Relaxed structures: amorphous Al0.8B0.2O0.6N0.6 on GaN

The learned potential PET-MAD made the insulator by melting and quenching. DFT then relaxed each cell, the stacks only partly.

A periodic stack with two interfaces, and hydrogen caps where the channel is cut (Al52B13Ga120H18N163O42), relaxed in r2SCAN:
408
Lattice="9.5674 5.5237 0 -9.5674 5.5237 0 0 0 47.8473" pbc="T T T"
Ga -4.714 8.316 0.018
Ga -1.622 2.788 0.067
Ga 3.148 5.461 0.092
Ga 6.335 5.575 0.072
Ga -6.393 5.542 0.301
N -1.616 4.631 0.64
N 7.936 4.613 0.602
N -4.751 4.669 0.633
N -3.143 7.368 0.615
N 3.162 7.351 0.59
N 1.583 10.121 0.64
N -0.07 1.792 0.652
N -3.254 1.902 0.653
N 1.57 4.521 0.676
N 4.777 4.608 0.696
N 0.013 7.331 0.65
N -6.313 7.384 0.665
Ga -0.012 1.828 2.585
Ga -3.197 1.851 2.594
Ga 3.199 1.863 2.627
Ga -4.758 4.609 2.605
Ga -1.597 4.615 2.58
Ga 1.582 4.593 2.597
Ga 4.785 4.603 2.622
Ga 7.972 4.603 2.561
Ga -3.175 7.361 2.566
Ga 0 7.357 2.579
Ga 3.183 7.367 2.57
Ga 1.575 10.117 2.605
N 0 0 3.237
N -4.784 2.762 3.237
N -1.595 2.762 3.237
N 1.595 2.762 3.237
N 4.784 2.762 3.237
N -6.378 5.524 3.237
N -3.189 5.524 3.237
N 0 5.524 3.237
N 3.189 5.524 3.237
N 6.378 5.524 3.237
N -1.595 8.286 3.237
N 1.595 8.286 3.237
Ga 0 0 5.194
Ga -4.784 2.762 5.194
Ga -1.595 2.762 5.194
Ga 1.595 2.762 5.194
Ga 4.784 2.762 5.194
Ga -6.378 5.524 5.194
Ga -3.189 5.524 5.194
Ga 0 5.524 5.194
Ga 3.189 5.524 5.194
Ga 6.378 5.524 5.194
Ga -1.595 8.286 5.194
Ga 1.595 8.286 5.194
N -3.189 1.841 5.835
N 0 1.841 5.835
N 3.189 1.841 5.835
N -7.973 4.603 5.835
N -4.784 4.603 5.835
N -1.595 4.603 5.835
N 1.595 4.603 5.835
N 4.784 4.603 5.835
N 7.973 4.603 5.835
N -3.189 7.365 5.835
N 0 7.365 5.835
N 3.189 7.365 5.835
Ga -3.189 1.841 7.792
Ga 0 1.841 7.792
Ga 3.189 1.841 7.792
Ga -7.973 4.603 7.792
Ga -4.784 4.603 7.792
Ga -1.595 4.603 7.792
Ga 1.595 4.603 7.792
Ga 4.784 4.603 7.792
Ga 7.973 4.603 7.792
Ga -3.189 7.365 7.792
Ga 0 7.365 7.792
Ga 3.189 7.365 7.792
N 0 0 8.432
N -4.784 2.762 8.432
N -1.595 2.762 8.432
N 1.595 2.762 8.432
N 4.784 2.762 8.432
N -6.378 5.524 8.432
N -3.189 5.524 8.432
N 0 5.524 8.432
N 3.189 5.524 8.432
N 6.378 5.524 8.432
N -1.595 8.286 8.432
N 1.595 8.286 8.432
Ga 0 0 10.389
Ga -4.784 2.762 10.389
Ga -1.595 2.762 10.389
Ga 1.595 2.762 10.389
Ga 4.784 2.762 10.389
Ga -6.378 5.524 10.389
Ga -3.189 5.524 10.389
Ga 0 5.524 10.389
Ga 3.189 5.524 10.389
Ga 6.378 5.524 10.389
Ga -1.595 8.286 10.389
Ga 1.595 8.286 10.389
N -3.189 1.841 11.029
N 0 1.841 11.029
N 3.189 1.841 11.029
N -7.973 4.603 11.029
N -4.784 4.603 11.029
N -1.595 4.603 11.029
N 1.595 4.603 11.029
N 4.784 4.603 11.029
N 7.973 4.603 11.029
N -3.189 7.365 11.029
N 0 7.365 11.029
N 3.189 7.365 11.029
H -3.189 1.841 12.049
H 0 1.841 12.049
H 3.189 1.841 12.049
H -7.973 4.603 12.049
H -1.595 4.603 12.049
H 4.784 4.603 12.049
H -3.189 7.365 12.049
H 0 7.365 12.049
H 3.189 7.365 12.049
H -3.189 1.841 16.009
H 0 1.841 16.009
H 3.189 1.841 16.009
H -7.973 4.603 16.009
H -1.595 4.603 16.009
H 4.784 4.603 16.009
H -3.189 7.365 16.009
H 0 7.365 16.009
H 3.189 7.365 16.009
N -3.189 1.841 17.029
N 0 1.841 17.029
N 3.189 1.841 17.029
N -7.973 4.603 17.029
N -4.784 4.603 17.029
N -1.595 4.603 17.029
N 1.595 4.603 17.029
N 4.784 4.603 17.029
N 7.973 4.603 17.029
N -3.189 7.365 17.029
N 0 7.365 17.029
N 3.189 7.365 17.029
Ga 0 0 17.669
Ga -4.784 2.762 17.669
Ga -1.595 2.762 17.669
Ga 1.595 2.762 17.669
Ga 4.784 2.762 17.669
Ga -6.378 5.524 17.669
Ga -3.189 5.524 17.669
Ga 0 5.524 17.669
Ga 3.189 5.524 17.669
Ga 6.378 5.524 17.669
Ga -1.595 8.286 17.669
Ga 1.595 8.286 17.669
N 0 0 19.626
N -4.784 2.762 19.626
N -1.595 2.762 19.626
N 1.595 2.762 19.626
N 4.784 2.762 19.626
N -6.378 5.524 19.626
N -3.189 5.524 19.626
N 0 5.524 19.626
N 3.189 5.524 19.626
N 6.378 5.524 19.626
N -1.595 8.286 19.626
N 1.595 8.286 19.626
Ga -3.189 1.841 20.266
Ga 0 1.841 20.266
Ga 3.189 1.841 20.266
Ga -7.973 4.603 20.266
Ga -4.784 4.603 20.266
Ga -1.595 4.603 20.266
Ga 1.595 4.603 20.266
Ga 4.784 4.603 20.266
Ga 7.973 4.603 20.266
Ga -3.189 7.365 20.266
Ga 0 7.365 20.266
Ga 3.189 7.365 20.266
N -3.189 1.841 22.223
N 0 1.841 22.223
N 3.189 1.841 22.223
N -7.973 4.603 22.223
N -4.784 4.603 22.223
N -1.595 4.603 22.223
N 1.595 4.603 22.223
N 4.784 4.603 22.223
N 7.973 4.603 22.223
N -3.189 7.365 22.223
N 0 7.365 22.223
N 3.189 7.365 22.223
Ga 0 0 22.863
Ga -4.784 2.762 22.863
Ga -1.595 2.762 22.863
Ga 1.595 2.762 22.863
Ga 4.784 2.762 22.863
Ga -6.378 5.524 22.863
Ga -3.189 5.524 22.863
Ga 0 5.524 22.863
Ga 3.189 5.524 22.863
Ga 6.378 5.524 22.863
Ga -1.595 8.286 22.863
Ga 1.595 8.286 22.863
N 0 0 24.82
N -4.784 2.762 24.82
N -1.595 2.762 24.82
N 1.595 2.762 24.82
N 4.784 2.762 24.82
N -6.378 5.524 24.82
N -3.189 5.524 24.82
N 0 5.524 24.82
N 3.189 5.524 24.82
N 6.378 5.524 24.82
N -1.595 8.286 24.82
N 1.595 8.286 24.82
Ga 0.01 1.844 25.413
Ga 1.601 4.589 25.449
Ga 3.179 1.847 25.499
Ga -7.967 4.6 25.464
Ga -4.785 4.605 25.459
Ga -1.587 4.61 25.453
Ga 4.793 4.599 25.502
Ga 7.955 4.596 25.477
Ga -3.195 7.382 25.47
Ga 0.017 7.373 25.482
Ga 3.184 7.366 25.456
Ga 6.372 7.351 25.46
N -0.005 1.822 27.321
N 1.629 4.526 27.363
N -7.955 4.63 27.424
N -4.775 4.612 27.439
N -1.567 4.613 27.417
N 6.374 7.341 27.418
N -3.211 7.397 27.407
N 0.082 7.38 27.423
N 3.208 7.372 27.377
N -1.624 10.098 27.436
N 3.138 1.83 27.488
N 4.816 4.583 27.461
Ga -1.573 2.745 27.912
Ga -0.018 11.033 27.923
Ga 0.111 5.506 28.018
Ga 3.188 5.523 28.024
Ga -3.162 5.555 27.984
Ga 4.781 8.266 28.011
Ga 1.492 2.737 28.135
Ga -6.362 5.518 28.065
Ga -1.557 8.247 28.073
Ga 4.743 2.747 28.156
Ga 6.381 5.514 28.187
Ga 1.671 8.315 28.153
O -0.276 0.183 29.753
O -1.481 2.383 29.75
O -2.986 5.867 29.82
O 2.224 8.753 29.832
O -4.532 2.933 29.892
N 0.352 5.493 29.893
N 3.146 5.508 29.866
O -1.378 8.057 29.883
N 1.057 2.399 30.117
N 4.46 2.692 30.105
N 6.295 5.626 30.21
O -5.928 5.671 30.183
B -0.302 1.564 30.339
B 1.875 5.632 30.517
Al -1.226 6.409 30.463
Al -3.116 2.052 30.596
Al 4.608 4.607 30.622
Al 2.764 1.872 30.749
Al -5.967 3.786 30.669
Al -4.287 6.611 30.777
Al 8.019 5.124 30.94
Al 0.602 4.023 31.184
O -0.847 1.163 31.67
B -2.263 4.328 31.948
N 1.694 5.317 31.877
N -1.672 5.526 32.017
N -2.758 3.103 32.087
O -1.534 9.441 32.158
O -5.749 3.788 32.415
O 4.379 4.301 32.35
N 2.79 1.983 32.564
O 0.021 3.342 32.677
N -4.199 6.555 32.671
Al -1.36 2.286 33.136
Al 2.956 5.262 33.131
Al 4.542 2.702 33.187
B -1.615 9.177 33.442
Al -4.8 4.95 33.532
Al -2.417 6.265 33.572
B 2.318 1.684 33.762
O -2.426 8.155 33.933
Al 3.05 8.376 33.894
O 7.359 6.534 33.971
N 3.818 6.652 33.989
Al 0.122 4.413 34.123
O -1.007 10.065 34.416
O -0.851 5.907 34.497
O -3.306 4.881 34.556
N 1.426 7.964 34.582
O -6.015 4.477 34.734
N 1.873 4.648 34.681
O -1.105 3.238 34.796
B 7.512 5.533 34.801
N 4.636 3.497 34.907
N 2.2 1.591 35.091
Al 4.769 5.567 35.148
Al 2.075 6.434 35.434
Al 2.857 3.33 35.567
Al 0.29 8.991 35.57
Al -3.147 8.788 35.718
N 6.549 5.202 35.84
Al -2.378 3.842 35.859
Al -6.82 5.524 35.952
Al -0.843 6.478 36.163
N -1.314 8.25 36.283
O 3.583 6.027 36.474
N 1.415 9.964 36.686
O 0.803 6.381 36.829
N -3.036 2.371 37.048
O -1.802 5.171 36.951
O -5.513 6.151 37.021
O 3.213 3.484 37.349
O -3.594 8.409 37.491
Al 6.63 5.977 37.592
Al -5.19 7.733 37.837
B -3.982 2.889 37.86
B 1.79 9.543 37.948
Al 3.44 5.165 37.966
Al -1.849 8.64 38
N 7.952 4.945 38.517
Al 0.678 6.647 38.598
N -4.915 3.374 38.651
Al -5.217 5.338 38.667
O 5.079 5.51 38.68
Al -1.907 5.625 38.749
O -6.991 4.843 38.806
O -1.1 7.278 38.808
O 1.39 8.402 38.795
O -3.564 5.744 39.038
O 2.136 5.521 39.079
O -0.307 5.094 39.319
O -5.737 7.132 39.376
B -0.646 10.589 39.454
Al 1.054 4.509 40.24
Al 1.838 9.568 40.211
Al -4.778 2.976 40.434
N 0.338 10.589 40.37
Al 4.869 5.278 40.488
Al 3.016 2.263 40.807
N 1.175 2.812 40.975
O -3.315 3.579 41.038
N 3.941 3.813 41.301
N 6.438 4.806 41.348
N 4.281 6.888 41.31
N 3.147 9.134 41.413
Al 0.525 1.066 41.515
B 7.354 5.765 41.45
N -1.392 1.257 41.553
O -6.815 6.305 41.748
N 1.37 5.485 41.779
B 3.346 7.841 42.097
Al 5.491 3.724 42.529
Al 2.961 4.796 42.607
B 0.607 6.288 42.572
Al -2.96 3.739 42.684
Al -6.074 5.043 42.699
Al 0.591 3.35 42.785
Al 4.89 6.679 43.127
Al -1.371 1.82 43.326
O -4.325 4.769 43.268
N 0.453 1.461 43.401
N -1.197 3.791 43.397
N -0.088 6.994 43.407
N 3.296 7.63 43.487
O -3.401 8.023 43.513
N 4.571 4.958 43.633
N -3.19 2.02 43.694
O 1.926 3.963 43.775
N -6.593 5.119 44.559
Al 1.334 0.804 44.937
Al 2.889 8.722 44.919
Al -4.683 4.923 45.018
Al -1.465 4.489 45.139
Al -2.904 7.673 45.116
Al 0.123 6.987 45.156
Al 4.739 4.686 45.401
Al -3.48 2.114 45.474
Al 1.651 4.076 45.487
N -3.069 5.75 45.7
B 0.021 9.234 45.781
N -4.96 3.193 45.895
N 0.113 5.233 45.9
N -1.199 8.266 45.862
N 1.291 8.325 45.851
N 0.108 10.65 45.864
N 1.584 2.341 46.011
O -2.007 2.979 46.078
O 5.355 3.116 46.06
O 3.12 4.966 46.127
O 5.848 5.946 46.114
Ga 9.52 5.53 47.696
Ga -3.142 5.573 47.683
Ga 1.568 2.63 47.821
Ga -4.866 2.848 47.79
Ga 0.015 5.468 47.823
Ga -1.55 8.286 47.787
Ga 1.565 8.266 47.785

A periodic stack with two interfaces, and hydrogen caps where the channel is cut (Al52B13Ga120H18N163O42), relaxed in r2SCAN:
408
Lattice="9.5674 5.5237 0 -9.5674 5.5237 0 0 0 47.1036" pbc="T T T"
Ga 9.439 5.527 0.047
Ga -1.536 8.253 0.041
Ga -1.595 2.779 0.067
Ga 4.774 2.814 0.097
Ga -3.159 5.458 0.225
N -3.185 7.352 0.536
N 3.176 7.405 0.511
N 0.024 1.842 0.619
N -8.008 4.666 0.635
N 4.851 4.661 0.565
N 0.044 7.302 0.582
N -3.147 1.84 0.708
N -4.711 4.506 0.652
N 1.718 4.57 0.669
N -1.501 4.659 0.666
N -6.294 7.31 0.664
N -1.595 10.034 0.758
Ga 3.189 7.375 2.499
Ga -3.197 1.845 2.597
Ga 0.006 1.839 2.584
Ga -7.981 4.609 2.571
Ga -4.787 4.571 2.592
Ga -1.568 4.606 2.625
Ga 1.618 4.603 2.583
Ga 4.787 4.632 2.566
Ga 7.972 4.602 2.647
Ga -6.376 7.352 2.603
Ga -3.187 7.373 2.609
Ga 0.02 7.354 2.56
N 0 0 3.237
N -4.784 2.762 3.237
N -1.595 2.762 3.237
N 1.595 2.762 3.237
N 4.784 2.762 3.237
N -6.378 5.524 3.237
N -3.189 5.524 3.237
N 0 5.524 3.237
N 3.189 5.524 3.237
N 6.378 5.524 3.237
N -1.595 8.286 3.237
N 1.595 8.286 3.237
Ga 0 0 5.194
Ga -4.784 2.762 5.194
Ga -1.595 2.762 5.194
Ga 1.595 2.762 5.194
Ga 4.784 2.762 5.194
Ga -6.378 5.524 5.194
Ga -3.189 5.524 5.194
Ga 0 5.524 5.194
Ga 3.189 5.524 5.194
Ga 6.378 5.524 5.194
Ga -1.595 8.286 5.194
Ga 1.595 8.286 5.194
N -3.189 1.841 5.834
N 0 1.841 5.834
N 3.189 1.841 5.834
N -7.973 4.603 5.834
N -4.784 4.603 5.834
N -1.595 4.603 5.834
N 1.595 4.603 5.834
N 4.784 4.603 5.834
N 7.973 4.603 5.834
N -3.189 7.365 5.834
N 0 7.365 5.834
N 3.189 7.365 5.834
Ga -3.189 1.841 7.791
Ga 0 1.841 7.791
Ga 3.189 1.841 7.791
Ga -7.973 4.603 7.791
Ga -4.784 4.603 7.791
Ga -1.595 4.603 7.791
Ga 1.595 4.603 7.791
Ga 4.784 4.603 7.791
Ga 7.973 4.603 7.791
Ga -3.189 7.365 7.791
Ga 0 7.365 7.791
Ga 3.189 7.365 7.791
N 0 0 8.432
N -4.784 2.762 8.432
N -1.595 2.762 8.432
N 1.595 2.762 8.432
N 4.784 2.762 8.432
N -6.378 5.524 8.432
N -3.189 5.524 8.432
N 0 5.524 8.432
N 3.189 5.524 8.432
N 6.378 5.524 8.432
N -1.595 8.286 8.432
N 1.595 8.286 8.432
Ga 0 0 10.389
Ga -4.784 2.762 10.389
Ga -1.595 2.762 10.389
Ga 1.595 2.762 10.389
Ga 4.784 2.762 10.389
Ga -6.378 5.524 10.389
Ga -3.189 5.524 10.389
Ga 0 5.524 10.389
Ga 3.189 5.524 10.389
Ga 6.378 5.524 10.389
Ga -1.595 8.286 10.389
Ga 1.595 8.286 10.389
N -3.189 1.841 11.029
N 0 1.841 11.029
N 3.189 1.841 11.029
N -7.973 4.603 11.029
N -4.784 4.603 11.029
N -1.595 4.603 11.029
N 1.595 4.603 11.029
N 4.784 4.603 11.029
N 7.973 4.603 11.029
N -3.189 7.365 11.029
N 0 7.365 11.029
N 3.189 7.365 11.029
H -3.189 1.841 12.049
H 0 1.841 12.049
H 3.189 1.841 12.049
H -7.973 4.603 12.049
H -1.595 4.603 12.049
H 4.784 4.603 12.049
H -3.189 7.365 12.049
H 0 7.365 12.049
H 3.189 7.365 12.049
H -3.189 1.841 16.009
H 0 1.841 16.009
H 3.189 1.841 16.009
H -7.973 4.603 16.009
H -1.595 4.603 16.009
H 4.784 4.603 16.009
H -3.189 7.365 16.009
H 0 7.365 16.009
H 3.189 7.365 16.009
N -3.189 1.841 17.029
N 0 1.841 17.029
N 3.189 1.841 17.029
N -7.973 4.603 17.029
N -4.784 4.603 17.029
N -1.595 4.603 17.029
N 1.595 4.603 17.029
N 4.784 4.603 17.029
N 7.973 4.603 17.029
N -3.189 7.365 17.029
N 0 7.365 17.029
N 3.189 7.365 17.029
Ga 0 0 17.669
Ga -4.784 2.762 17.669
Ga -1.595 2.762 17.669
Ga 1.595 2.762 17.669
Ga 4.784 2.762 17.669
Ga -6.378 5.524 17.669
Ga -3.189 5.524 17.669
Ga 0 5.524 17.669
Ga 3.189 5.524 17.669
Ga 6.378 5.524 17.669
Ga -1.595 8.286 17.669
Ga 1.595 8.286 17.669
N 0 0 19.626
N -4.784 2.762 19.626
N -1.595 2.762 19.626
N 1.595 2.762 19.626
N 4.784 2.762 19.626
N -6.378 5.524 19.626
N -3.189 5.524 19.626
N 0 5.524 19.626
N 3.189 5.524 19.626
N 6.378 5.524 19.626
N -1.595 8.286 19.626
N 1.595 8.286 19.626
Ga -3.189 1.841 20.266
Ga 0 1.841 20.266
Ga 3.189 1.841 20.266
Ga -7.973 4.603 20.266
Ga -4.784 4.603 20.266
Ga -1.595 4.603 20.266
Ga 1.595 4.603 20.266
Ga 4.784 4.603 20.266
Ga 7.973 4.603 20.266
Ga -3.189 7.365 20.266
Ga 0 7.365 20.266
Ga 3.189 7.365 20.266
N -3.189 1.841 22.223
N 0 1.841 22.223
N 3.189 1.841 22.223
N -7.973 4.603 22.223
N -4.784 4.603 22.223
N -1.595 4.603 22.223
N 1.595 4.603 22.223
N 4.784 4.603 22.223
N 7.973 4.603 22.223
N -3.189 7.365 22.223
N 0 7.365 22.223
N 3.189 7.365 22.223
Ga 0 0 22.863
Ga -4.784 2.762 22.863
Ga -1.595 2.762 22.863
Ga 1.595 2.762 22.863
Ga 4.784 2.762 22.863
Ga -6.378 5.524 22.863
Ga -3.189 5.524 22.863
Ga 0 5.524 22.863
Ga 3.189 5.524 22.863
Ga 6.378 5.524 22.863
Ga -1.595 8.286 22.863
Ga 1.595 8.286 22.863
N 0 0 24.82
N -4.784 2.762 24.82
N -1.595 2.762 24.82
N 1.595 2.762 24.82
N 4.784 2.762 24.82
N -6.378 5.524 24.82
N -3.189 5.524 24.82
N 0 5.524 24.82
N 3.189 5.524 24.82
N 6.378 5.524 24.82
N -1.595 8.286 24.82
N 1.595 8.286 24.82
Ga -0.005 1.856 25.432
Ga 1.6 10.111 25.447
Ga -4.78 4.6 25.496
Ga -1.612 4.613 25.453
Ga 1.599 4.618 25.466
Ga 4.78 4.616 25.491
Ga 7.961 4.604 25.466
Ga -6.382 7.36 25.488
Ga -3.195 7.359 25.457
Ga -0.001 7.373 25.452
Ga 3.181 7.367 25.492
Ga 6.362 7.354 25.471
N -0.04 1.911 27.389
N -1.698 4.617 27.388
N 1.575 4.645 27.415
N 4.759 4.631 27.441
N 7.951 4.631 27.427
N 6.322 7.33 27.432
N -3.257 7.366 27.39
N -0.054 7.387 27.363
N 3.138 7.386 27.429
N 1.571 10.104 27.375
N 3.134 1.836 27.527
N -4.81 4.601 27.46
Ga 0 0.03 27.913
Ga -1.689 2.785 27.945
Ga 4.761 2.793 28.042
Ga 1.553 2.851 28.011
Ga -0.072 5.553 28.024
Ga -1.655 8.277 28.045
Ga -6.433 5.469 28.091
Ga -3.244 5.575 28.128
Ga 1.517 8.259 28.102
Ga 4.73 8.262 28.127
Ga 6.367 5.507 28.157
Ga 3.146 5.567 28.18
N 0.474 0.278 29.759
N -0.346 5.553 29.829
O -1.857 2.821 29.883
O 4.902 3.044 29.904
O -6.476 5.029 29.947
N -1.809 8.196 29.903
O -3.726 5.804 30.017
B 0.721 1.518 30.063
N 3.275 5.648 30.053
N 1.4 8.195 30.052
N 4.779 8.241 30.066
N 1.021 2.845 30.166
N 6.42 5.524 30.187
Al -0.653 3.971 30.512
Al -0.306 7.221 30.546
Al -3.198 1.846 30.648
Al -4.896 4.525 30.648
Al 4.689 4.698 30.569
Al 1.468 9.972 30.636
Al 3.064 7.361 30.668
Al -3.528 7.496 30.855
Al -1.917 9.739 30.871
B 1.193 3.296 31.601
O -0.406 10.015 31.724
O -4.913 7.184 32.205
N 0.066 3.883 32.25
N -0.865 7.004 32.273
N -2.744 8.756 32.32
O -2.827 2.026 32.408
O 4.658 4.311 32.376
O -7.877 4.971 32.389
O 2.947 7.741 32.416
O 2.087 2.712 32.469
N -4.879 4.319 32.451
B 0.298 10.831 32.582
B 5.997 4.231 32.938
B -1.663 7.908 33.032
Al 3.73 2.914 33.137
Al -0.674 5.425 33.131
N -0.22 0.877 33.292
Al -3.584 3.378 33.309
Al -4.806 5.873 33.344
Al -6.788 3.947 33.503
Al 0.642 2.44 33.683
Al 7.567 6.573 33.743
B 2.448 7.197 33.665
N -2.194 4.543 33.85
N 6.258 5.214 33.949
O 3.02 6.005 34.06
N 1.684 8.157 34.382
O -6.078 5.296 34.501
Al 4.659 6.177 34.535
N -1.634 7.952 34.478
O 5.084 7.958 34.572
O 0.086 5.69 34.749
N -3.739 6.492 34.757
N 3.465 2.686 34.899
B -2.772 5.36 34.961
B -2.898 7.673 35.079
Al 0.129 7.512 35.242
O -2.12 1.934 35.372
Al -0.825 4.275 35.433
N 0.367 2.835 35.465
Al -5.576 6.559 35.707
Al 6.629 4.793 35.822
Al 2.116 2.795 36.148
O -3.412 8.559 36.07
Al -3.731 2.211 36.243
N -2.274 5.032 36.223
O 5.285 5.974 36.206
Al -0.754 1.395 36.541
N 8.229 5.159 36.515
O -7.207 6.59 36.666
N -0.021 7.752 37.117
N -4.751 6.27 37.543
N -4.096 3.214 37.676
Al -3.367 4.909 37.658
Al -3.958 7.991 37.749
Al -0.977 9.375 37.729
O 2.198 3.59 37.801
Al -6.524 5.648 38.022
Al 1.535 7.717 38.181
N -0.539 2.075 38.254
O 3.032 6.651 38.294
O 4.892 3.968 38.48
N 2.443 9.394 38.453
Al -1.068 6.871 38.567
Al 3.307 4.839 38.665
O -1.776 5.185 38.747
N -2.346 8.261 38.663
Al 4.063 8.304 38.8
Al 1.217 2.421 38.883
O -0.409 10.352 39.131
Al -1.171 3.563 39.279
O -7.516 6.408 39.327
O 0.433 7.112 39.541
Al 1.277 10.284 39.726
Al -1.36 0.847 39.859
Al 6.164 3.822 39.896
O 0.546 3.554 40.114
O 3.009 4.613 40.368
O 6.641 5.48 40.427
N -1.998 2.584 40.572
N 4.391 8.423 40.572
O -0.092 0.825 41.22
N -4.206 8.382 41.232
Al -3.544 3.467 41.318
Al 0.339 7.623 41.29
N 1.299 9.322 41.325
Al 1.412 4.724 41.432
Al -3.01 7.056 41.526
N -2.943 5.247 41.632
O -1.357 7.587 41.607
Al 2.915 8.322 41.635
Al -0.491 2.663 41.719
Al 3.83 3.743 41.779
O -0.476 4.593 42.039
N 1.722 6.585 42.008
Al 5.938 6.222 42.057
Al 0.461 10.625 42.385
N 2.158 3.359 42.512
B -1.756 5.161 42.463
N -3.587 2.453 42.888
N 4.414 5.329 42.866
O 7.169 5.776 43.207
Al 2.903 6.445 43.415
N -0.405 2.359 43.54
O -7.849 5.754 43.47
N 3.455 8.313 43.477
O -0.532 9.672 43.569
Al 1.488 2.089 43.683
O -1.748 5.361 43.814
B 4.902 8.045 43.874
Al -2.276 1.846 44.255
Al -0.676 4.052 44.298
Al -7.028 4.27 44.308
B 4.504 4.88 44.256
Al 7.356 4.542 44.396
B -0.149 8.948 44.7
O 5.573 4.256 44.874
B 2.005 4.248 45.019
N 3.14 5.227 44.974
O 0.675 4.894 45.225
N 5.332 7.555 45.158
N 1.142 8.873 45.202
N 2.107 2.849 45.279
O -1.409 8.596 45.306
O -1.794 3.234 45.446
O -5.983 5.08 45.394
O 7.824 5.849 45.646
Ga 4.875 8.197 46.837
Ga 3.25 5.57 46.951
Ga 1.566 8.361 46.973
Ga 1.673 2.694 47.074
Ga 0.159 5.447 47.086
Ga -6.316 5.461 47.094
Ga 6.516 5.592 47.077
